Relaxed crystal structures

TlCuTe2 (I-42d), relaxed in HSE06:
{"group": "I-42d", "cell": {"a": 6.297, "c": 12.688}, "sites": [["Tl", "4a", 0, 0, 0], ["Cu", "4b", 0, 0, 0.5], ["Te", "8d", 0.2878, 0.25, 0.125]]}

AgCuHgGeTe4 (I-4), relaxed in HSE06:
{"group": "I-4", "cell": {"a": 6.302, "c": 12.291}, "sites": [["Ag", "2a", 0, 0, 0], ["Cu", "2b", 0, 0, 0.5], ["Hg", "2c", 0, 0.5, 0.25], ["Ge", "2d", 0, 0.5, 0.75], ["Te", "8g", 0.2209, 0.2546, 0.6204]]}

CuIn3Sb2Te2 (P-4m2), relaxed in HSE06:
{"group": "P-4m2", "cell": {"a": 4.546, "c": 12.712}, "sites": [["Cu", "1a", 0, 0, 0], ["In", "1d", 0, 0, 0.5], ["In", "2f", 0.5, 0.5, 0.2389], ["Sb", "2g", 0, 0.5, 0.3691], ["Te", "2g", 0, 0.5, 0.8948]]}

AgCuHgSnTe4 (I-4), relaxed in HSE06:
{"group": "I-4", "cell": {"a": 6.383, "c": 12.621}, "sites": [["Ag", "2a", 0, 0, 0], ["Cu", "2b", 0, 0, 0.5], ["Hg", "2c", 0, 0.5, 0.25], ["Sn", "2d", 0, 0.5, 0.75], ["Te", "8g", 0.2326, 0.2426, 0.6161]]}
